Relaxed structures from a DFT study of the 180° domain wall on (10-10) in wurtzite Ga0.630Sc0.370N

They can include metastable forms and reference structures, such as a clean host or a free molecule. Learned potentials proposed many of the starting structures, and made any amorphous part.

The alloy with the wall at one place (Ga68N108Sc40), relaxed in r2SCAN+rVV10:
216
Lattice="10.3586 0 0 0 9.9477 0 -0.0696 1.6603 25.9004" pbc="T T T"
N 2.836 2.44 0.858
N 2.642 8.901 0.916
N 8.107 8.955 0.903
Sc 10.211 8.955 0.934
Ga 4.816 2.403 0.982
Ga 10.007 2.438 1.007
N 8.012 2.502 0.963
N 8.074 5.626 0.963
Ga 4.775 5.733 1.022
Ga 4.714 8.982 1.016
Ga 10.053 5.662 1.061
N 2.821 5.814 1.074
N 5.297 0.709 1.831
Sc 7.43 0.708 1.817
Sc 2.292 0.748 1.868
N 0.195 0.806 1.881
Sc 2.273 4.081 1.939
N 5.405 4.068 1.92
Ga 7.396 4.084 1.891
Sc 7.461 7.321 1.938
N 5.347 7.367 1.935
N 0.203 4.038 1.954
Ga 2.196 7.332 2.02
N 0.238 7.223 2.076
Ga 4.831 4.117 3.841
Ga 9.957 4.112 3.828
N 8.01 4.187 3.758
Ga 4.788 7.299 3.837
N 2.763 0.643 3.886
N 7.899 0.629 3.878
Sc 4.88 0.681 3.854
Sc 10.01 0.669 3.872
N 2.895 4.148 3.9
N 8.066 7.311 3.949
Ga 10.001 7.272 3.948
N 2.828 7.357 3.889
N 5.477 8.856 4.729
Sc 2.243 2.421 4.816
N 0.137 2.477 4.758
N 5.344 2.491 4.779
Sc 7.466 2.468 4.792
Ga 2.228 5.71 4.812
N 5.446 5.71 4.801
Ga 7.406 5.718 4.821
Ga 7.417 8.903 4.815
Ga 2.204 8.973 4.826
N 0.264 5.66 4.862
N 0.251 8.871 4.896
N 2.89 5.617 6.639
Ga 4.837 5.67 6.699
N 8.012 5.671 6.695
Ga 9.964 5.721 6.734
N 7.966 8.86 6.701
Ga 9.938 8.892 6.742
Sc 4.921 8.97 6.701
N 2.831 9.092 6.658
Sc 4.771 2.46 6.771
N 8.057 2.536 6.762
Sc 10.14 2.465 6.801
N 2.601 2.372 6.859
N 5.509 0.763 7.625
Sc 2.262 7.354 7.635
N 0.118 0.573 7.718
Ga 2.131 0.639 7.682
Sc 7.574 0.749 7.658
Ga 2.204 4.122 7.679
N 5.48 4.15 7.731
Ga 7.419 4.103 7.704
N 5.419 7.227 7.723
Ga 7.391 7.247 7.667
N 0.183 7.323 7.703
N 0.264 4.234 7.784
N 2.918 4.126 9.46
N 8.024 7.214 9.515
N 2.786 10.536 9.513
Sc 4.887 0.686 9.566
Ga 9.965 0.723 9.612
Ga 4.849 4.129 9.57
N 7.989 4.06 9.582
Ga 9.946 4.11 9.602
Ga 4.839 7.332 9.589
Ga 9.964 7.294 9.573
N 2.88 7.457 9.589
N 7.994 0.839 9.675
N 0.2 2.413 10.412
Sc 2.279 2.397 10.394
N 5.389 2.493 10.525
Ga 7.367 2.465 10.542
Ga 7.38 5.663 10.509
N 5.515 8.909 10.499
Ga 2.164 8.996 10.527
N 0.196 5.712 10.58
N 5.404 5.723 10.556
Sc 2.284 5.753 10.552
N 0.129 8.984 10.57
Sc 7.572 8.977 10.562
N 2.826 2.441 12.373
N 7.915 2.43 12.423
Sc 9.989 2.412 12.431
Ga 4.808 2.469 12.39
N 8.025 5.597 12.351
Ga 4.826 5.728 12.439
Ga 9.972 5.711 12.447
N 2.797 8.954 12.37
N 2.878 5.805 12.521
Sc 4.894 8.991 12.456
Ga 9.97 9.028 12.516
N 7.981 9.123 12.603
N 5.406 4.077 13.276
Ga 7.373 4.051 13.334
N 5.365 0.888 13.425
N 5.474 7.266 13.409
N 0.163 7.365 13.432
Ga 2.166 7.395 13.362
N 0.24 10.616 13.42
Sc 2.311 10.687 13.407
Ga 7.355 10.799 13.413
Sc 2.27 4.094 13.471
N 0.187 4.151 13.451
Sc 7.53 7.28 13.453
N 2.829 7.435 15.182
Ga 4.783 7.397 15.205
N 8.051 10.853 15.241
Sc 4.957 3.977 15.309
N 7.923 4.085 15.282
Ga 9.944 4.117 15.312
Ga 9.99 10.726 15.275
Ga 4.82 10.752 15.33
N 2.913 3.963 15.433
N 8.086 7.24 15.443
Ga 10.029 7.338 15.398
N 2.881 10.829 15.406
N 0.217 2.438 16.118
N 5.336 9.041 16.071
Ga 7.459 2.431 16.249
N 5.292 5.808 16.177
Sc 7.472 9.067 16.189
Ga 2.214 2.427 16.32
N 0.29 5.699 16.253
Sc 2.418 5.729 16.301
Ga 7.337 5.688 16.259
N 0.153 9.075 16.289
Sc 2.305 9.086 16.282
N 5.501 2.277 16.385
Sc 0.114 2.405 18.206
N 7.623 2.468 18.222
N 7.378 5.617 18.184
Ga 0.367 5.74 18.219
Sc 5.283 5.65 18.249
N 7.295 9.028 18.213
Sc 5.201 9.08 18.185
N 2.241 2.396 18.3
Ga 5.544 2.373 18.326
Ga 0.353 9.037 18.285
N 2.41 5.697 18.409
N 2.425 9.045 18.386
N 10.124 7.375 19.048
Ga 8.071 4.122 19.142
N 10.022 4.208 19.133
Sc 8.022 7.34 19.099
N 4.848 7.372 19.229
Sc 7.984 10.635 19.238
N 4.856 3.891 19.275
Ga 2.906 3.97 19.254
Ga 2.891 7.365 19.318
N 10.074 10.574 19.273
Ga 2.89 10.772 19.263
N 4.872 10.805 19.313
N 7.473 4.131 21.022
N 2.347 3.997 21.124
Ga 5.486 4.008 21.114
Sc 0.268 4.055 21.124
Sc 0.228 7.385 21.116
N 2.288 10.736 21.125
N 2.342 7.368 21.187
Sc 5.469 7.388 21.155
N 7.601 7.377 21.184
N 7.387 10.613 21.209
Ga 0.32 10.694 21.154
Ga 5.448 10.72 21.176
Ga 2.907 5.647 22.023
N 4.845 5.6 21.999
Ga 2.887 9.089 22.019
N 10.027 2.332 22.088
Ga 2.946 2.394 22.085
Sc 7.953 2.403 22.14
Ga 8.076 5.688 22.067
N 4.81 9.135 22.05
Ga 8.089 9.054 22.107
N 10.047 9.113 22.103
N 4.94 2.403 22.162
N 10.028 5.712 22.202
Ga 0.307 2.404 23.949
N 2.258 2.391 23.936
N 2.305 5.579 23.884
N 7.477 5.602 23.916
Ga 0.341 9.092 23.921
N 2.286 9.148 23.861
Ga 0.347 5.634 24.013
Sc 5.395 5.656 24
Sc 5.411 9.093 24.038
N 7.505 9.096 23.966
Ga 5.476 2.376 24.101
N 7.418 2.393 24.165
Ga 2.881 3.994 24.828
Sc 8.166 7.335 24.836
Ga 2.811 10.713 24.847
N 10.096 10.701 24.772
N 10.06 4.028 24.917
Ga 8.059 4.058 24.912
Sc 2.637 7.391 24.921
Ga 8.123 10.688 24.871
N 4.851 3.954 24.957
N -0.014 7.38 24.963
N 4.818 7.372 24.988
N 4.765 10.778 24.997
